Relaxed point defects in Cu2HgSiTe4 (I-42m)

Each is one defect in a periodic cell, named by the atoms that it adds and removes. Nearby atoms may have rearranged, and its site needn't be the most stable one. Unless it was free, the lattice is the bulk crystal's, which may come from another functional.

Si in place of one Cu atom (Cu11Hg6Si7Te24, charge +2, atomic moments summing to 0.6 μB), relaxed in r2SCAN+rVV10:
48
Lattice="3.0579 -9.1738 -5.89 3.0579 9.1738 -5.89 9.1738 -3.0579 5.89" pbc="T T T"
Cu 6.131 -3.07 -8.825
Te 7.523 -4.722 -7.49
Te 4.731 -1.411 -7.509
Te 10.826 -1.418 -7.488
Te 7.632 1.32 -7.362
Te 4.594 4.75 -7.38
Si 6.136 -6.152 -5.915
Hg 9.17 -3.066 -5.898
Si 6.087 -0.058 -5.832
Te 4.727 -4.577 -4.441
Te 13.62 -1.454 -4.39
Te 7.527 -7.502 -4.291
Te 10.856 -4.689 -4.309
Te 7.51 -1.451 -4.263
Te 4.739 1.404 -4.263
Te 10.809 1.382 -4.264
Te 7.521 4.707 -4.258
Te 4.724 7.5 -4.274
Cu 6.152 -9.185 -2.986
Cu 9.207 -6.1 -2.978
Si 3.082 -6.087 -2.928
Cu 6.101 -3.085 -2.883
Cu 12.256 -3.053 -2.922
Cu 3.062 0.011 -2.945
Cu 9.141 -0.021 -2.933
Cu 6.135 3.055 -2.911
Te 10.568 -7.791 -1.647
Te 7.793 -4.485 -1.617
Te 10.555 -1.683 -1.619
Te 4.458 -1.642 -1.596
Te 7.774 1.643 -1.587
Te 1.648 1.667 -1.629
Te 10.568 4.46 -1.601
Hg 12.041 -5.97 -0.147
Hg 0.126 -0.108 -0.115
Si 9.13 -9.119 -0.034
Si 9.147 -3.055 0.002
Si 3.116 -3.038 0.031
Hg 6.114 0.009 -0.002
Si 9.177 3.052 0.005
Hg 6.214 -6.009 0.092
Hg 12.109 -0.152 0.11
Te 10.557 -4.431 1.62
Te 7.754 -1.65 1.585
Te 10.584 1.665 1.612
Cu 9.151 -6.11 2.916
Cu 6.123 -3.052 2.944
Cu 9.17 -0.007 2.918

Si in place of one Hg atom (Cu12Hg5Si7Te24, charge +2), relaxed in r2SCAN+rVV10:
48
Lattice="3.0579 -9.1738 -5.89 3.0579 9.1738 -5.89 9.1738 -3.0579 5.89" pbc="T T T"
Cu 9.123 0.018 -8.853
Cu 6.119 2.996 -8.855
Cu 6.112 -3.028 -8.845
Te 7.46 -4.764 -7.516
Te 4.706 -1.419 -7.46
Te 10.795 -1.428 -7.532
Te 4.714 4.68 -7.505
Te 7.503 1.396 -7.425
Hg 9.116 -3.066 -5.913
Si 6.078 -6.117 -5.834
Si 6.08 -0.013 -5.843
Te 13.73 -1.528 -4.396
Te 4.589 7.634 -4.395
Te 7.525 -7.52 -4.302
Te 4.691 -4.704 -4.274
Te 10.809 -4.688 -4.296
Te 7.522 -1.404 -4.28
Te 4.697 1.427 -4.256
Te 10.887 1.368 -4.274
Te 7.485 4.768 -4.268
Cu 12.267 -3.077 -2.956
Cu 9.178 0.004 -2.95
Cu 9.17 -6.105 -2.947
Cu 6.129 -3.059 -2.938
Cu 3.029 -0.006 -2.941
Cu 6.132 3.064 -2.93
Te 10.584 -7.773 -1.634
Te 7.766 -4.471 -1.597
Te 4.485 -1.63 -1.623
Te 10.606 -1.649 -1.633
Te 7.847 1.719 -1.62
Te 1.544 1.522 -1.52
Te 10.698 4.561 -1.507
Si 9.166 -9.17 -0.074
Si 3.076 -3.042 -0.066
Hg 6.129 -6.11 -0.002
Hg 12.223 -6.132 -0.012
Si 9.205 -3.063 -0.033
Hg 6.136 0.045 -0.027
Hg 12.227 -0.025 -0.007
Si 9.187 3.06 0.083
Te 7.786 -1.644 1.532
Te 10.586 -4.47 1.567
Te 10.596 1.624 1.637
Cu 6.173 -3.044 2.941
Cu 9.201 -6.087 2.972
Cu 9.17 -0.058 2.97
Si 9.164 -3.059 5.879

Si in place of one Hg atom (Cu12Hg5Si7Te24, charge +1, atomic moments summing to 0.6 μB), relaxed in r2SCAN+rVV10:
48
Lattice="3.0579 -9.1738 -5.89 3.0579 9.1738 -5.89 9.1738 -3.0579 5.89" pbc="T T T"
Si 6.115 0.005 -11.682
Cu 9.141 -0.005 -8.861
Cu 6.097 3.011 -8.873
Cu 6.121 -3.042 -8.848
Te 7.467 -4.764 -7.507
Te 4.714 -1.406 -7.491
Te 10.808 -1.412 -7.517
Te 7.506 1.401 -7.475
Te 4.725 4.681 -7.493
Si 6.074 -6.134 -5.856
Hg 9.126 -3.061 -5.921
Si 6.099 0.001 -5.876
Hg 9.173 3.062 -5.864
Te 13.626 -1.429 -4.396
Te 4.692 7.525 -4.387
Te 7.52 -7.522 -4.302
Te 4.695 -4.707 -4.288
Te 10.812 -4.694 -4.309
Te 7.52 -1.398 -4.295
Te 4.706 1.413 -4.27
Te 10.847 1.418 -4.274
Te 7.531 4.73 -4.263
Cu 9.171 -6.108 -2.954
Cu 12.25 -3.066 -2.965
Cu 9.176 0.005 -2.953
Cu 6.125 -3.058 -2.945
Cu 3.032 -0.008 -2.94
Cu 6.129 3.059 -2.934
Te 10.57 -7.769 -1.622
Te 7.765 -4.472 -1.604
Te 4.476 -1.651 -1.615
Te 10.594 -1.651 -1.623
Te 7.831 1.705 -1.609
Te 1.547 1.537 -1.53
Te 10.705 4.563 -1.5
Si 9.126 -9.132 -0.042
Hg 12.233 -6.125 -0.032
Si 3.108 -3.091 -0.031
Si 9.19 -3.065 -0.03
Hg 6.128 0.035 -0.035
Hg 12.23 -0.022 -0.006
Si 9.202 3.074 0.055
Te 7.781 -1.646 1.545
Te 10.586 -4.471 1.566
Te 10.589 1.63 1.627
Cu 9.205 -6.089 2.978
Cu 6.174 -3.044 2.959
Cu 9.163 -0.042 2.969

One Cu vacancy (Cu31Hg16Si16Te64, charge -1), relaxed in r2SCAN+rVV10:
127
Lattice="0 -12.2318 -11.7799 -12.2318 0 -11.7799 12.2318 0 -11.7799" pbc="T T T"
Cu 3.007 -12.181 -32.339
Te 1.25 -10.781 -31.124
Hg 2.943 -9.239 -29.493
Te -1.399 -10.851 -27.87
Te 4.689 -10.817 -27.884
Te 1.381 -7.494 -27.866
Cu -9.176 -12.226 -26.495
Cu 3.057 -12.23 -26.512
Cu -0.003 -9.176 -26.529
Te -4.465 -10.587 -25.157
Te 1.644 -10.581 -25.164
Te 7.737 -10.59 -25.173
Te -1.65 -7.77 -25.166
Te 4.456 -7.762 -25.161
Te 1.646 -4.463 -25.157
Si -3.063 -9.17 -23.578
Si 3.051 -9.176 -23.577
Si 9.157 -9.213 -23.567
Hg -6.129 -12.219 -23.511
Hg -6.13 -6.109 -23.526
Hg -0.012 -6.112 -23.535
Hg 6.101 -6.12 -23.512
Hg 12.163 -12.128 -23.438
Te -7.794 -10.568 -21.964
Te -1.669 -10.567 -21.965
Te 4.449 -10.564 -21.961
Te -4.46 -7.781 -21.963
Te 1.658 -7.778 -21.966
Te 7.777 -7.775 -21.968
Te -1.67 -4.449 -21.965
Te 4.437 -4.44 -21.963
Te 1.651 -1.638 -21.962
Te 10.584 -10.422 -21.886
Cu 9.215 -12.192 -20.664
Cu -6.128 -9.175 -20.614
Cu -0.003 -9.174 -20.616
Cu 6.122 -9.173 -20.612
Cu 9.213 -6.165 -20.56
Cu -3.059 -6.117 -20.617
Cu 3.057 -6.116 -20.615
Cu 6.111 -3.056 -20.609
Cu -0.004 -3.049 -20.62
Te -4.71 -10.822 -19.263
Te 1.408 -10.823 -19.264
Te 7.545 -10.817 -19.265
Te 10.969 -7.567 -19.344
Te -7.553 -7.537 -19.262
Te -1.413 -7.528 -19.261
Te 4.704 -7.527 -19.261
Te -4.714 -4.713 -19.265
Te 1.406 -4.703 -19.268
Te 7.529 -4.721 -19.275
Te -1.417 -1.41 -19.261
Te 4.695 -1.392 -19.273
Si -6.131 -12.227 -17.681
Si 6.122 -12.219 -17.693
Hg 9.264 -9.107 -17.717
Si -6.136 -6.129 -17.693
Si -0.002 -6.114 -17.683
Si 6.119 -6.118 -17.682
Si 12.188 -6.114 -17.697
Si 0.027 -0.003 -17.696
Hg -3.072 -9.174 -17.626
Hg 3.051 -9.168 -17.626
Hg -9.198 -3.062 -17.645
Hg -3.06 -3.056 -17.641
Hg 9.155 -3.06 -17.634
Hg 3.057 -3.048 -17.636
Te -1.396 -10.836 -16.067
Te 4.719 -10.84 -16.073
Te -4.733 -7.503 -16.069
Te 1.384 -7.508 -16.065
Te 7.531 -7.526 -16.103
Te -7.513 -4.72 -16.077
Te -1.402 -4.729 -16.069
Te 4.719 -4.723 -16.076
Te 10.829 -4.701 -16.064
Te -4.732 -1.391 -16.072
Te 1.392 -1.41 -16.062
Te 7.5 -1.387 -16.071
Cu -6.135 -9.173 -14.742
Cu -0.002 -9.174 -14.708
Cu 6.131 -9.176 -14.744
Cu -9.184 -6.112 -14.736
Cu -3.062 -6.122 -14.713
Cu 3.053 -6.113 -14.72
Cu 9.169 -6.117 -14.734
Cu -6.119 -3.059 -14.726
Cu -0.001 -3.074 -14.714
Cu 6.114 -3.059 -14.726
Cu -3.057 -0.002 -14.733
Cu 9.174 -0.003 -14.718
Te 1.658 -10.577 -13.358
Te -1.665 -7.773 -13.358
Te 4.489 -7.76 -13.395
Te -4.472 -4.466 -13.371
Te 7.766 -4.465 -13.375
Te -7.767 -1.651 -13.373
Te -1.653 -1.654 -13.38
Te 4.461 -1.653 -13.375
Te 1.626 -4.497 -13.345
Te 10.601 -1.62 -13.344
Si 3.06 -9.132 -11.788
Si -3.052 -3.069 -11.787
Si 3.049 -3.069 -11.797
Si -9.196 -3.042 -11.787
Si 9.171 -3.047 -11.798
Hg -0.004 -0.001 -11.754
Hg 0.048 -6.206 -11.659
Hg 6.115 -0.004 -11.745
Te -1.669 -4.472 -10.179
Te 4.432 -4.459 -10.175
Te -4.454 -1.668 -10.185
Te 1.658 -1.666 -10.187
Te 7.786 -1.658 -10.175
Te 1.629 -7.921 -10.109
Cu 3.013 -6.166 -8.883
Cu -0.004 -3.067 -8.839
Cu 6.111 -3.059 -8.842
Cu -3.06 -0.002 -8.835
Cu 3.057 -0.002 -8.838
Te 1.408 -4.714 -7.486
Te -1.412 -1.414 -7.485
Te 4.706 -1.41 -7.482
Si -0.009 0 -5.903
Te 1.39 -1.384 -4.287
Cu -0.004 -3.042 -2.932

Cu in place of one Hg atom (Cu33Hg15Si16Te64, charge -1), relaxed in r2SCAN+rVV10:
128
Lattice="0 -12.2318 -11.7799 -12.2318 0 -11.7799 12.2318 0 -11.7799" pbc="T T T"
Te 1.406 -10.827 -31.049
Hg -3.072 -9.168 -29.42
Hg 3.038 -9.186 -29.414
Te -1.399 -10.837 -27.854
Te 4.728 -10.84 -27.851
Te 1.389 -7.501 -27.849
Cu 0.001 -9.174 -26.508
Cu 6.121 -9.176 -26.498
Cu 3.057 -6.113 -26.496
Te 1.65 -10.586 -25.156
Te 7.782 -10.584 -25.157
Te -1.644 -7.763 -25.153
Te 1.649 -4.453 -25.158
Te -4.475 -10.592 -25.149
Te 4.472 -7.763 -25.148
Si -3.062 -9.176 -23.579
Si 3.057 -9.175 -23.574
Si 9.238 -9.238 -23.551
Si 2.993 -2.997 -23.551
Cu -0.001 -0.001 -23.555
Hg -0.003 -6.085 -23.524
Hg 6.111 -6.116 -23.48
Te 10.709 -10.708 -22.093
Te 1.522 -1.527 -22.094
Te -7.8 -10.563 -21.953
Te -1.668 -10.567 -21.962
Te 4.455 -10.571 -21.968
Te -4.457 -7.779 -21.972
Te 1.66 -7.777 -21.968
Te 7.811 -7.814 -21.974
Te -1.67 -4.438 -21.957
Te 4.418 -4.42 -21.971
Cu 9.221 -12.208 -20.661
Cu 12.201 -9.215 -20.656
Cu 0.027 -3.018 -20.658
Cu 3.015 -0.034 -20.657
Cu -6.12 -9.174 -20.623
Cu 0 -9.173 -20.616
Cu 6.125 -9.177 -20.619
Cu -3.059 -6.116 -20.625
Cu 3.058 -6.11 -20.62
Cu 9.175 -6.126 -20.62
Cu 6.107 -3.059 -20.616
Te -4.712 -10.825 -19.268
Te 1.414 -10.821 -19.267
Te 7.546 -10.829 -19.285
Te -7.528 -7.53 -19.264
Te -1.409 -7.523 -19.267
Te 4.711 -7.524 -19.273
Te 10.825 -7.545 -19.28
Te -4.705 -4.709 -19.266
Te 1.408 -4.69 -19.282
Te 7.525 -4.71 -19.271
Te -1.406 -1.41 -19.265
Te 4.688 -1.409 -19.279
Si 6.116 -12.22 -17.69
Si -6.12 -6.118 -17.687
Si 0.011 -6.116 -17.689
Si 6.115 -6.117 -17.686
Si -0.003 -0.001 -17.686
Hg -3.055 -9.187 -17.628
Hg 3.062 -9.167 -17.628
Hg 3.06 -3.065 -17.637
Hg 9.162 -3.066 -17.622
Hg -9.19 -3.046 -17.627
Hg -3.054 -3.046 -17.634
Te -1.388 -10.843 -16.069
Te 4.708 -10.845 -16.063
Te -4.725 -7.51 -16.073
Te 1.388 -7.522 -16.063
Te 7.504 -7.505 -16.065
Te -7.513 -4.724 -16.074
Te -1.395 -4.733 -16.073
Te 4.725 -4.727 -16.066
Te 10.844 -4.708 -16.061
Te -4.734 -1.392 -16.07
Te 1.394 -1.396 -16.072
Te 7.523 -1.385 -16.06
Cu 3.016 -12.199 -14.683
Cu 0.036 -9.216 -14.687
Cu 6.111 -9.179 -14.727
Cu -3.059 -6.122 -14.717
Cu 3.055 -6.122 -14.726
Cu 9.178 -6.111 -14.726
Cu -6.121 -3.06 -14.718
Cu 0 -3.063 -14.729
Cu 6.124 -3.055 -14.727
Cu 12.204 -3.014 -14.682
Cu -3.063 -0.001 -14.727
Cu 3.06 -0.001 -14.727
Cu 9.219 -0.027 -14.681
Te -1.648 -7.782 -13.381
Te 4.439 -7.795 -13.378
Te -4.471 -4.474 -13.367
Te 1.644 -4.476 -13.371
Te 7.794 -4.441 -13.377
Te -1.648 -1.651 -13.379
Te -7.781 -1.65 -13.38
Te 4.473 -1.647 -13.372
Te 1.528 -10.705 -13.245
Te 10.703 -1.529 -13.246
Si 3.002 -9.229 -11.813
Hg 6.111 -6.115 -11.784
Si -3.061 -3.06 -11.794
Si 3.056 -3.06 -11.8
Si 9.225 -3.005 -11.815
Hg -0.008 -6.15 -11.743
Hg -6.158 0 -11.739
Hg -0.006 0 -11.745
Hg 6.146 0 -11.743
Te 1.666 -7.795 -10.176
Te -1.665 -4.457 -10.187
Te 4.452 -4.454 -10.191
Te -4.46 -1.664 -10.188
Te 1.662 -1.667 -10.185
Te 7.793 -1.67 -10.177
Cu 3.059 -6.12 -8.844
Cu -0.002 -3.062 -8.836
Cu 6.118 -3.061 -8.843
Cu -3.06 -0.003 -8.837
Cu 3.061 -0.002 -8.839
Te 1.41 -4.713 -7.488
Te -1.414 -1.416 -7.485
Te 4.712 -1.411 -7.487
Si -0.015 -6.118 -5.907
Si -6.12 -0.014 -5.907
Si -0.002 -0.001 -5.907
Te 1.386 -1.386 -4.288
